Relaxed structures: Pm-3m ThTe(110) on P43212 ZnP2(001)

6 cells of ThTe(110) on 5 of ZnP2(001), with [1-10] along [120]; the film is strained by +3.4% and −2.5% in the plane and −0.1% along its normal. The learned potential PET-MAD placed the film on the substrate, for up to three pairs of terminations. DFT then relaxed up to 6 Å on each side of the interface, with the rest of the substrate held and the rest of the film rigid, and the same atoms of each slab alone.

The interface (80 P, 30 Te, 30 Th and 40 Zn atoms), relaxed in r2SCAN+rVV10:
180
Lattice="5.0366 10.0732 0 -10.0732 5.0366 0 0 0 43.2" pbc="T T F"
P -1.407 1.012 6.643
P -6.443 6.048 6.643
P -1.407 6.048 6.643
P -6.443 11.085 6.643
P -1.407 11.085 6.643
Zn -8.041 4.403 7.051
Zn -3.005 4.403 7.051
Zn 2.032 4.403 7.051
Zn -3.005 9.44 7.051
Zn 2.032 9.44 7.051
P -2.405 2.392 7.993
P -10.039 5.072 8.038
P -5.003 5.072 8.038
P 0.034 5.072 8.038
P -7.441 7.429 7.993
P -2.405 7.429 7.993
P 2.632 7.429 7.993
P -5.003 10.109 8.038
P 0.034 10.109 8.038
P -2.405 12.465 7.993
P -9.102 6.626 9.236
P -4.066 6.626 9.236
P 0.971 6.626 9.236
P -4.066 11.663 9.236
P 0.971 11.663 9.236
Zn -5.735 3.268 9.383
Zn -0.698 3.268 9.383
Zn -5.735 8.305 9.383
Zn -0.698 8.305 9.383
Zn -5.735 13.341 9.383
Zn -8.33 5.718 11.236
Zn -3.293 5.718 11.236
Zn 1.743 5.718 11.236
Zn -3.293 10.755 11.236
Zn 1.743 10.755 11.236
P -6.642 4.037 11.389
P -1.606 4.037 11.389
P -6.642 9.074 11.389
P -1.606 9.074 11.389
P 3.431 9.074 11.389
P -2.477 2.422 12.618
P -5.078 4.94 12.584
P -0.042 4.94 12.584
P -7.513 7.459 12.618
P -2.477 7.459 12.618
P 2.56 7.459 12.618
P -5.078 9.977 12.584
P -0.042 9.977 12.584
P -2.477 12.495 12.618
P -5.078 15.014 12.584
P -0.913 1.519 13.812
P -5.949 6.556 13.812
P -0.913 6.556 13.812
P -5.949 11.592 13.812
P -0.913 11.592 13.812
Zn -4.262 3.2 13.966
Zn 0.775 3.2 13.966
Zn -4.262 8.236 13.966
Zn 0.775 8.236 13.966
Zn -4.262 13.273 13.966
Zn -6.873 5.811 15.827
Zn -1.837 5.811 15.827
Zn -6.873 10.848 15.827
Zn -1.837 10.848 15.827
Zn 3.2 10.848 15.827
P -3.518 4.124 15.981
P 1.519 4.124 15.981
P -3.518 9.16 15.981
P 1.519 9.161 15.981
P -3.518 14.197 15.981
P -2.615 2.56 17.175
P -5.133 4.995 17.21
P -0.096 4.995 17.21
P -7.651 7.597 17.175
P -2.615 7.597 17.175
P 2.422 7.597 17.175
P -5.133 10.032 17.21
P -0.096 10.032 17.21
P 4.94 10.032 17.21
P -2.615 12.633 17.175
P -6.018 3.415 18.415
P -1.011 3.428 18.432
P -6.023 8.469 18.403
P -1.01 8.473 18.404
P 4.023 8.476 18.415
Zn 0.677 1.756 18.518
Zn -4.367 11.839 18.549
Zn -4.358 6.758 18.569
Zn 0.673 6.791 18.551
Zn 0.701 11.805 18.581
P -8.396 6.012 20.446
Zn -1.828 9.442 20.361
Zn 3.251 9.392 20.426
Zn -6.785 9.481 20.351
Zn -6.747 4.307 20.454
Zn -1.762 4.27 20.524
P -3.493 5.956 20.607
P 1.566 6.06 20.567
P 1.566 11.055 20.648
P -3.474 11.161 20.594
P 0.041 0.2 21.641
P -7.546 7.664 21.622
P -2.646 7.673 21.712
P 0.051 5.088 21.796
P 2.412 7.669 21.83
P -0.038 10.098 21.754
P -5.067 10.277 21.764
P -5.005 5.062 21.899
P -2.628 12.741 21.894
P -2.568 2.522 22.017
P -4.143 8.665 22.943
P 1.163 3.577 22.977
Zn -0.918 6.873 23.022
Zn -5.809 6.972 23.009
P 0.88 8.565 23.039
P -4.163 13.826 23.022
Zn -0.846 11.822 23.087
P -4.17 3.421 23.174
Zn -5.83 12.052 23.198
Zn -0.582 1.808 23.253
Th -2.454 2.313 25.61
Th -9.321 5.359 25.628
Th -5.84 3.799 25.698
Te -6.397 7.091 25.686
Th -3.285 8.808 25.707
Th -6.782 10.395 25.652
Te -0.424 10.614 25.693
Te -2.927 5.569 25.791
Th 0.14 7.383 25.766
Te 3.003 8.846 25.791
Te -3.775 12.106 25.81
Te 0.337 3.99 25.938
Te -0.836 1.336 28.384
Te -4.191 3.015 28.4
Te -7.56 4.664 28.399
Th -4.643 6.354 28.39
Te 1.725 6.361 28.436
Th -8.009 8.012 28.394
Te -1.645 8.067 28.439
Te -5.041 9.68 28.366
Th 1.31 9.76 28.396
Th -2.067 11.388 28.393
Th -5.44 13.046 28.384
Th -1.281 4.743 28.458
Th -2.514 2.165 31.129
Th -5.872 3.843 31.129
Te 0.424 3.844 31.129
Th -9.23 5.522 31.129
Te -2.934 5.522 31.129
Te -6.292 7.201 31.129
Th 0.004 7.201 31.129
Th -3.354 8.88 31.129
Te 2.942 8.88 31.129
Th -6.712 10.559 31.129
Te -0.416 10.559 31.129
Te -3.774 12.238 31.129
Te -0.835 1.323 33.8
Te -4.193 3.002 33.8
Te -7.55 4.681 33.8
Te 1.683 6.36 33.8
Te -1.674 8.039 33.8
Te -5.032 9.718 33.8
Th -1.258 4.685 33.869
Th -4.616 6.364 33.869
Th -7.974 8.043 33.869
Th 1.26 9.722 33.869
Th -2.098 11.4 33.869
Th -5.455 13.079 33.869
Th -2.518 2.157 36.337
Th -5.876 3.836 36.337
Th -9.233 5.515 36.337
Th 0 7.194 36.337
Th -3.357 8.873 36.337
Th -6.715 10.552 36.337
Te 0.422 3.842 36.638
Te -2.936 5.521 36.638
Te -6.294 7.2 36.638
Te 2.94 8.879 36.638
Te -0.418 10.558 36.638
Te -3.775 12.236 36.638

The strained slab of Pm-3m ThTe(110) alone (30 Te and 30 Th atoms), relaxed in r2SCAN+rVV10:
60
Lattice="5.0366 10.0732 0 -10.0732 5.0366 0 0 0 25.6" pbc="T T F"
Te 0.327 3.917 7.299
Te -3.031 5.596 7.299
Te -6.388 7.274 7.299
Te 2.845 8.953 7.299
Te -0.512 10.632 7.299
Te -3.87 12.311 7.299
Th -2.61 2.237 7.551
Th -5.968 3.916 7.551
Th -9.326 5.595 7.551
Th -0.092 7.274 7.551
Th -3.45 8.953 7.551
Th -6.808 10.632 7.551
Th -1.351 4.757 10.035
Th -4.708 6.436 10.035
Th -8.066 8.115 10.035
Th 1.168 9.794 10.035
Th -2.19 11.473 10.035
Th -5.548 13.152 10.035
Te -0.931 1.399 10.103
Te -4.288 3.078 10.103
Te -7.646 4.757 10.103
Te 1.588 6.435 10.103
Te -1.77 8.114 10.103
Te -5.128 9.793 10.103
Th -2.608 2.238 12.8
Th -5.966 3.917 12.8
Te 0.33 3.917 12.8
Th -9.324 5.596 12.8
Te -3.028 5.596 12.8
Te -6.386 7.274 12.8
Th -0.09 7.275 12.8
Th -3.448 8.953 12.8
Te 2.848 8.953 12.8
Th -6.806 10.632 12.8
Te -0.51 10.632 12.8
Te -3.868 12.311 12.8
Te -0.929 1.397 15.472
Te -4.287 3.076 15.472
Te -7.644 4.755 15.472
Th -1.352 4.758 15.541
Th -4.71 6.437 15.541
Te 1.589 6.433 15.472
Th -8.068 8.116 15.541
Te -1.768 8.112 15.472
Te -5.126 9.791 15.472
Th 1.166 9.795 15.541
Th -2.192 11.474 15.541
Th -5.549 13.153 15.541
Th -2.612 2.23 18.009
Th -5.97 3.909 18.009
Th -9.327 5.588 18.009
Th -0.094 7.267 18.009
Th -3.451 8.946 18.009
Th -6.809 10.625 18.009
Te 0.328 3.915 18.31
Te -3.03 5.594 18.31
Te -6.388 7.273 18.31
Te 2.846 8.952 18.31
Te -0.512 10.631 18.31
Te -3.869 12.31 18.31
